Relaxed point defects in TiMnGe (P-62m)

Each is one defect in a periodic cell, named by the atoms that it adds and removes. Nearby atoms may have rearranged, and its site needn't be the most stable one. Unless it was free, the lattice is the bulk crystal's, which may come from another functional.

One Ti vacancy (Ge18Mn18Ti17, net moment 46.5 μB), relaxed in r2SCAN:
53
Lattice="6.6212 0 -7.2319 -3.3106 5.7342 -7.2319 3.3106 5.7342 7.2319" pbc="T T T"
Ge 3.481 5.735 -12.52
Ge 3.571 5.735 -9.222
Ti 4.667 3.301 -9.02
Ti 0.604 5.735 -9.043
Ti 4.667 8.168 -9.02
Mn 2.487 4.31 -7.381
Mn 2.487 7.16 -7.381
Mn -1.659 5.735 -7.256
Ge -0.006 3.841 -7.228
Ge 6.587 3.82 -7.237
Mn 4.958 5.735 -7.199
Ge -0.006 7.628 -7.228
Ge 6.587 7.65 -7.237
Mn 5.769 1.419 -7.134
Mn 5.769 10.05 -7.134
Ge 3.198 5.735 -5.464
Ti 1.351 2.382 -5.416
Ti 4.644 3.379 -5.42
Mn 0.501 5.735 -5.396
Ti 7.176 5.735 -5.442
Ti 4.644 8.091 -5.42
Ti 1.351 9.087 -5.416
Mn 4.934 5.735 -3.663
Mn 5.762 1.463 -3.607
Ge 3.285 1.922 -3.612
Ge 6.601 3.834 -3.627
Ge -0.082 3.874 -3.626
Mn 2.413 4.28 -3.616
Mn 2.413 7.189 -3.616
Ge -0.082 7.595 -3.626
Ge 6.601 7.636 -3.627
Ge 3.285 9.547 -3.612
Mn 5.762 10.006 -3.607
Ti 1.341 2.369 -1.82
Ti 4.66 3.378 -1.817
Ti 0.526 5.735 -1.837
Ge 3.282 5.735 -1.812
Ti 7.16 5.735 -1.807
Ti 4.66 8.091 -1.817
Ti 1.341 9.1 -1.82
Ge 6.597 3.828 0.014
Mn 2.443 4.274 -0.012
Mn 4.97 5.735 0.006
Mn 2.443 7.195 -0.012
Ge 6.597 7.642 0.014
Ti 1.348 2.409 1.772
Ge 3.287 5.735 1.807
Ti 7.207 5.735 1.834
Ti 1.348 9.061 1.772
Mn 2.462 4.27 3.62
Mn 4.967 5.735 3.632
Mn 2.462 7.199 3.62
Ge 3.256 5.735 5.443

One Mn vacancy (Ge18Mn17Ti18, net moment 41.9 μB), relaxed in r2SCAN:
53
Lattice="6.6212 0 -7.2319 -3.3106 5.7342 -7.2319 3.3106 5.7342 7.2319" pbc="T T T"
Ge 3.591 5.734 -12.819
Ti 0.531 5.734 -9.056
Ge 3.247 5.734 -9.073
Ti 4.674 3.38 -9.029
Ti 4.674 8.089 -9.029
Mn 4.968 5.734 -7.27
Mn 5.797 1.454 -7.23
Ge 3.315 1.923 -7.231
Ge -0.063 3.894 -7.233
Mn 2.438 4.278 -7.239
Mn 2.438 7.191 -7.239
Ge -0.063 7.574 -7.233
Ge 3.315 9.545 -7.231
Mn 5.797 10.015 -7.23
Ti 1.362 2.376 -5.439
Ti 4.686 3.382 -5.435
Ti 0.542 5.734 -5.419
Ge 3.3 5.734 -5.434
Ti 7.185 5.734 -5.41
Ti 4.686 8.086 -5.435
Ti 1.362 9.093 -5.439
Mn 5.811 1.419 -3.744
Mn 5.811 10.049 -3.744
Ge 3.328 1.916 -3.639
Ge -0.004 3.816 -3.612
Ge 6.624 3.826 -3.595
Mn 2.466 4.284 -3.623
Mn -1.625 5.734 -3.577
Mn 4.991 5.734 -3.61
Mn 2.466 7.184 -3.623
Ge 6.624 7.643 -3.595
Ge -0.004 7.652 -3.612
Ge 3.328 9.552 -3.639
Ti 1.391 2.426 -1.839
Ti 4.676 3.352 -1.798
Ti 0.579 5.734 -1.816
Ge 3.309 5.734 -1.8
Ti 7.245 5.734 -1.779
Ti 4.676 8.116 -1.798
Ti 1.391 9.042 -1.839
Ge 0.012 3.83 -0.001
Mn 2.494 4.258 0.008
Mn 4.991 5.734 0.029
Mn 2.494 7.211 0.008
Ge 0.012 7.638 -0.001
Ti 1.383 2.441 1.844
Ge 3.269 5.734 1.838
Ti 7.253 5.734 1.787
Ti 1.383 9.028 1.844
Mn 5.009 5.734 3.577
Mn 2.495 4.32 3.742
Mn 2.495 7.148 3.742
Ge 3.583 5.734 5.582

One Ge vacancy (Ge17Mn18Ti18, net moment 46.3 μB), relaxed in r2SCAN:
53
Lattice="6.6212 0 -7.2319 -3.3106 5.7342 -7.2319 3.3106 5.7342 7.2319" pbc="T T T"
Ge 3.311 5.734 -9.223
Ti 4.681 3.361 -9.038
Ti 0.571 5.734 -9.038
Ti 4.681 8.107 -9.038
Mn 2.483 4.3 -7.324
Mn 4.966 5.734 -7.324
Mn 2.483 7.168 -7.324
Ge 3.322 1.925 -7.237
Ge 0.006 3.84 -7.237
Ge 6.603 3.82 -7.237
Ge 0.006 7.629 -7.237
Ge 6.603 7.649 -7.237
Ge 3.322 9.543 -7.237
Mn 5.825 1.38 -6.892
Mn -1.718 5.734 -6.892
Mn 5.825 10.089 -6.892
Ge 3.311 5.734 -5.453
Ti 1.373 2.379 -5.431
Ti 4.661 3.396 -5.423
Ti 0.61 5.734 -5.423
Ti 7.185 5.734 -5.431
Ti 4.661 8.073 -5.423
Ti 1.373 9.09 -5.431
Mn 5.823 1.383 -3.952
Mn -1.714 5.734 -3.952
Mn 5.823 10.085 -3.952
Ge 3.315 1.912 -3.613
Ge -0.001 3.827 -3.613
Ge 6.618 3.819 -3.613
Mn 2.47 4.278 -3.613
Mn 4.992 5.734 -3.613
Mn 2.47 7.19 -3.613
Ge -0.001 7.641 -3.613
Ge 6.618 7.649 -3.613
Ge 3.315 9.556 -3.613
Ti 1.369 2.371 -1.798
Ti 4.682 3.358 -1.822
Ti 0.567 5.734 -1.822
Ge 3.311 5.734 -1.802
Ti 7.194 5.734 -1.798
Ti 4.682 8.11 -1.822
Ti 1.369 9.097 -1.798
Mn 2.471 4.28 0.006
Mn 4.99 5.734 0.006
Mn 2.471 7.189 0.006
Ti 1.405 2.434 1.811
Ge 3.311 5.734 1.841
Ti 7.121 5.734 1.811
Ti 1.405 9.034 1.811
Mn 2.483 4.301 3.703
Mn 4.965 5.734 3.703
Mn 2.483 7.167 3.703
Ge 3.311 5.734 5.604
